Relaxed structures: amorphous In95W5 oxide

A learned potential made each cell by melting and quenching, and DFT then relaxed it at 0 K.

A cell of the glass, with its volume free (In36O60W2), relaxed in r2SCAN+rVV10:
98
Lattice="10.9232 0 0 0 10.9232 0 0 0 10.9232" pbc="T T T"
O 0.006 6.365 0.09
O 6.604 0.946 0.192
In 3.938 5.477 0.172
In 10.826 10.218 0.278
In 4.979 2.359 0.361
O 8.558 3.738 0.395
O 5.144 9.389 0.524
O 0.453 3.376 0.81
O 3.123 3.725 0.817
O 3.332 1.146 0.901
O 5.453 6.6 1.128
In 9.33 5.499 1.156
In 9.765 2.165 1.278
O 2.34 9.288 1.334
W 6.99 10.414 1.428
O 2.76 6.523 1.637
In 0.914 7.417 1.655
O 10.348 8.805 1.828
O 0.39 0.609 1.892
O 5.812 3.467 1.939
In 4.18 8.198 2.067
O 8.52 0.082 2.169
In 1.679 4.29 2.282
O 6.81 8.838 2.394
In 2.579 0.223 2.621
O 5.924 0.539 2.619
O 10.911 5.579 2.675
O 8.032 6.058 2.795
In 6.089 5.315 2.855
O 8.827 2.981 2.98
In 6.911 2.366 3.312
In 10.359 10.257 3.366
O 0.773 3 3.72
O 3.897 9.553 3.688
O 4.829 6.852 3.839
O 3.085 4.855 3.889
In 7.924 7.855 3.913
O 3.642 1.352 4.141
In 10.021 4.162 4.162
O 1.378 10.531 4.236
O 1.832 7.22 4.476
O 5.97 3.913 4.572
In 5.365 10.783 4.596
O 9.678 8.708 4.676
O 9.901 0.78 4.822
In 3.889 3.229 4.929
W 3.391 6.462 4.928
O 6.884 1.297 5.182
In 0.929 1.524 5.175
O 7.032 9.45 5.197
O 7.301 6.692 5.544
O 10.41 5.525 5.637
In 2.678 9.698 5.631
In 10.856 7.49 5.915
In 8.408 0.009 5.993
O 8.857 3.393 6.053
O 2.116 2.984 6.168
O 3.734 7.836 6.216
O 3.439 5.334 6.404
In 6.805 2.979 6.497
O 4.353 10.72 6.452
In 8.559 5.48 6.707
O 1.741 0.447 6.849
O 4.781 2.84 6.854
O 1.197 8.788 6.861
In 7.199 8.195 7.001
O 9.182 7.532 7.422
In 1.472 4.343 7.623
O 9.62 0.488 7.696
In 3.294 1.577 7.654
O 6.677 4.863 7.663
O 7.156 10.321 7.754
O 0.92 6.295 7.91
In 9.604 2.673 8.004
In 2.6 7.504 8.095
In 4.658 4.577 8.172
In 5.104 9.967 8.246
In 0.505 10.393 8.198
O 7.594 2.367 8.511
O 9.376 4.819 8.541
O 0.558 2.775 8.61
O 5.919 8.035 8.615
O 2.991 3.357 8.874
O 3.196 9.267 8.855
O 3.7 6.147 9.178
In 10.076 6.904 9.244
O 4.446 0.785 9.268
In 7.951 0.435 9.405
O 10.795 8.937 9.549
In 7.536 4.396 9.663
O 1.439 0.364 9.943
O 5.47 4.1 10.125
In 1.735 2.447 10.444
O 8.103 6.452 10.4
O 9.607 0.903 10.533
In 6.538 7.801 10.611
In 3.288 10.342 10.618
O 7.746 9.59 10.79

A cell of the glass, with its volume free (In38O63W2), relaxed in r2SCAN+rVV10:
103
Lattice="11.0222 0 0 0 11.0222 0 0 0 11.0222" pbc="T T T"
O 7.317 7.376 0.011
O 10.249 8.689 0.107
W 6.106 8.829 0.107
In 0.607 1.293 0.212
O 4.542 9.799 0.18
O 4.69 7.245 0.535
In 4.176 0.948 0.622
O 10.23 5.87 0.664
In 2.564 3.803 0.796
O 7.699 4.513 0.842
In 7.996 0.748 0.881
In 9.851 3.864 0.966
In 3.095 8.727 1.327
O 0.665 2.975 1.525
In 8.451 6.47 1.567
O 6.009 1.009 1.655
O 6.33 9.156 1.913
O 0.402 0.224 2.101
O 8.829 2.235 2.121
O 1.238 8.027 2.111
In 10.61 9.356 2.061
O 3.173 2.204 2.17
In 4.962 6.188 2.29
O 3.05 5.078 2.389
O 8.8 10.459 2.406
O 5.604 4.203 2.632
O 3.443 10.473 2.565
In 7.53 3.691 3.002
O 9.184 4.978 3.013
O 6.808 6.787 3.115
O 9.414 7.837 3.06
In 1.419 1.577 3.234
O 3.783 7.731 3.155
In 5.317 0.024 3.375
In 7.685 8.994 3.524
In 3.982 3.534 3.763
In 9.11 1.01 3.964
In 2.306 6.273 3.951
In 2.71 9.385 4.235
O 7.144 0.062 4.436
O 10.799 2.296 4.481
In 10.016 6.289 4.467
O 4.836 1.762 4.551
O 0.71 4.978 4.727
O 7.963 2.679 4.828
O 1.628 0.055 4.925
O 2.229 2.742 4.898
O 3.905 5.315 4.939
In 6.399 6.395 5.156
O 2.055 7.802 5.28
O 4.314 10.236 5.281
O 6.929 8.515 5.397
O 9.707 10.523 5.385
O 8.371 6.007 5.72
In 3.296 1.116 5.928
In 6.415 1.644 5.906
W 0.478 3.395 5.872
O 6.112 4.395 5.881
O 10.651 7.445 6.137
In 8.028 4.084 6.602
In 8.168 9.757 6.584
In 0.333 10.998 6.644
O 10.186 4.402 6.692
In 5.028 8.977 6.832
O 10.712 1.954 7.035
In 4.341 4.866 6.977
O 5.467 6.915 6.971
O 4.424 2.633 7.144
O 6.254 10.711 7.118
O 1.708 3.645 7.211
In 1.464 7.594 7.268
O 7.494 2.301 7.603
In 9.543 6.542 7.601
O 2.269 0.664 7.692
O 3.188 8.76 7.757
O 2.787 5.909 7.968
O 8.763 0.006 8.189
O 8.414 8.27 8.197
O 0.466 9.576 8.221
O 8.123 5.247 8.441
In 6.782 6.767 8.749
In 9.325 2 8.794
O 0.243 6.54 8.817
In 6.588 0.602 8.939
In 3.374 2.195 8.865
In 0.952 4.534 9.059
In 2.555 10.1 9.167
O 5.318 5.256 9.268
O 5.527 8.342 9.305
O 4.574 0.583 9.437
In 9.661 9.648 9.457
In 3.699 6.713 9.693
O 10.236 3.503 9.865
O 1.778 2.784 9.998
O 7.423 2.044 10.238
O 2.332 8.27 10.381
O 9.823 0.621 10.518
In 6.29 3.829 10.522
O 7.258 10.174 10.508
O 2.099 5.504 10.662
O 4.369 3.012 10.772
O 2.287 0.175 10.893
In 0.639 7.115 10.983

A cell of the glass, with its volume free (In38O63W2), relaxed in r2SCAN+rVV10:
103
Lattice="11.1823 0 0 0 11.1823 0 0 0 11.1823" pbc="T T T"
O 1.096 0.434 0.084
In 4.427 6.145 0.181
O 3.048 2.19 0.37
O 1.882 8.965 0.392
O 6.223 5.147 0.469
In 4.992 1.42 0.59
In 8.131 10.74 0.61
In 3.769 9.478 1.04
In 0.159 9.859 1.031
O 3.061 4.894 1.226
O 6.479 0.3 1.546
O 8.276 3.527 1.54
O 10.755 5.677 1.637
In 1.629 6.625 1.606
O 3.801 7.507 1.745
In 1.776 1.322 1.889
O 10.505 1.574 1.86
In 10.313 3.668 1.969
O 7.701 6.725 2.042
O 5.364 2.844 2.141
O 9.426 10.032 2.143
In 9.536 7.551 2.265
O 3.523 11.167 2.307
O 0.352 8.158 2.398
In 6.896 4.788 2.461
In 3.708 3.859 2.906
O 0.725 10.943 2.922
O 1.747 3.032 3.079
In 6.462 1.525 3.316
O 5.146 5.413 3.43
W 10.203 0.326 3.577
O 8.432 1.03 3.648
O 2.014 6.058 3.663
In 3.939 7.102 3.814
O 5.531 8.508 4.044
O 10.071 4.138 4.064
O 2.668 8.724 4.229
O 7.077 3.506 4.316
O 9.696 7.549 4.401
In 3.443 10.617 4.384
In 0.787 7.848 4.464
In 1.051 4.364 4.589
O 5.055 0.925 4.715
O 10.69 1.603 4.744
O 10.094 10.216 4.795
O 3.793 3.736 5.054
In 8.832 2.681 5.226
In 9.356 5.71 5.313
In 5.687 4.767 5.439
O 2.065 0.317 5.741
O 0.267 5.99 5.724
O 7.387 6.105 5.883
O 4.773 6.806 5.869
W 5.773 8.528 5.855
O 7.386 9.321 5.887
In 2.963 2.153 6.128
O 4.677 9.968 6.09
In 9.368 8.783 6.175
O 1.25 3.269 6.298
O 0.409 8.63 6.365
In 5.95 0.55 6.624
O 7.835 1.498 6.603
O 9.242 4.123 6.839
In 0.75 10.55 7.121
O 4.419 1.633 7.498
O 5.714 4.588 7.533
In 0.675 6.796 7.591
O 5.59 8.305 7.733
O 9.807 10.22 7.74
In 11.056 3.387 7.788
O 9.169 7.333 7.75
O 2.699 7.218 7.947
In 7.815 5.637 7.976
In 4.609 6.455 8.154
In 8.632 0.705 8.368
O 6.736 10.947 8.405
O 10.649 1.532 8.543
O 2.082 10.334 8.671
In 4.598 3.267 8.755
O 0.335 5.079 8.753
O 2.422 2.689 8.957
O 0.222 8.005 9.216
O 6.475 6.555 9.307
In 9.514 8.779 9.403
In 5.716 9.489 9.469
O 3.87 5.035 9.637
In 2.223 8.355 9.631
In 2.613 0.772 9.807
O 8.672 4.974 9.895
O 5.838 2.488 10.182
O 8.469 1.501 10.416
O 4.315 8.113 10.37
In 2.12 4.086 10.59
In 10.653 5.74 10.565
O 7.415 9.066 10.627
O 4.361 10.859 10.622
In 10.566 1.508 10.73
O 9.932 10.455 10.67
In 7.54 3.448 10.791
O 1.571 6.227 10.771
O 0.08 3.505 11.12
In 7.51 6.814 11.081
O 9.528 7.473 11.151

A cell of the glass, with its volume free (In38O63W2), relaxed in r2SCAN+rVV10:
103
Lattice="11.0793 0 0 0 11.0793 0 0 0 11.0793" pbc="T T T"
In 7.92 0.388 0.203
O 2.489 5.847 0.188
In 10.242 9.042 0.442
O 3.938 0.074 0.472
In 2.486 3.722 0.526
O 8.559 7.637 0.537
O 6.316 9.873 0.882
In 5.015 1.837 1.011
In 1.948 0.571 1.083
In 0.276 5.993 1.06
O 7.049 1.934 1.263
In 4.165 6.757 1.288
In 10.489 2.997 1.455
O 0.497 7.962 1.657
O 9.064 10.331 1.771
In 7.82 5.738 1.919
O 0.263 1.188 2.001
O 3.083 2.267 2.015
O 1.208 4.346 2.109
O 6.114 6.983 2.13
In 7.587 8.788 2.165
O 9.735 5.04 2.275
In 4.606 10.18 2.299
O 3.641 8.278 2.712
O 2.545 10.675 2.964
O 9.312 2.465 3.09
O 3.895 5.613 3.143
O 5.216 1.095 3.182
In 7.26 2.016 3.33
O 6.998 4.132 3.259
O 8.524 7.38 3.318
In 10.057 0.334 3.408
In 1.555 8.726 3.427
O 6.13 9.43 3.611
In 3.248 1.449 4.045
In 2.031 4.89 3.976
In 5.147 7.588 4.057
In 9.524 4.28 4.266
In 5.295 4.546 4.274
O 10.758 9.492 4.347
O 1.196 6.824 4.366
O 8.126 0.465 4.467
O 3.507 3.414 4.861
O 0.396 4.081 5.024
In 9.523 7.788 5.043
O 10.846 1.179 5.183
O 6.071 6.239 5.307
In 6.7 10.371 5.414
O 2.148 9.137 5.615
O 8.387 3.142 5.723
O 9.125 5.806 5.715
O 2.507 0.727 5.833
O 4.99 8.718 5.958
O 3.167 5.551 6.088
In 0.69 10.645 6.105
O 5.263 0.582 6.163
O 7.894 8.719 6.201
In 1.808 7.197 6.346
In 9.179 1.328 6.39
O 5.552 3.815 6.357
In 3.731 10.265 6.542
W 3.795 4.017 6.916
In 7.704 4.674 6.906
In 0.227 3.772 7.02
In 6.284 7.522 7.014
O 10.821 7.873 6.966
O 7.613 0.268 7.284
O 2.201 3.128 7.348
O 10.098 10.669 7.428
O 0.884 5.673 7.72
In 6.127 1.468 7.984
O 10.215 2.41 8.119
O 2.581 7.965 8.144
In 8.437 9.609 8.137
O 4.423 2.588 8.244
O 6.703 5.923 8.24
O 1.335 0.034 8.282
O 9.555 5.093 8.34
O 4.057 5.074 8.411
W 10.491 6.718 8.379
O 7.267 3.248 8.623
O 8.862 7.563 8.637
O 3.855 10.654 8.638
In 2.752 1.491 8.705
O 6.483 8.726 8.884
In 10.681 0.635 9.376
In 3.375 6.692 9.536
In 2.142 9.506 9.49
In 5.832 4.403 9.741
In 9.073 3.634 9.822
O 6.277 0.684 9.927
O 0.128 7.321 9.921
O 9.167 10.221 10.032
In 7.282 7.05 10.07
In 5.206 9.935 10.144
O 1.796 2.041 10.475
O 5.26 6.368 10.538
O 3.609 8.511 10.693
O 9.523 1.815 10.796
O 0.773 10.325 10.841
O 10.82 4.344 10.904
O 7.66 4.987 10.891
O 4.52 3.547 11.062
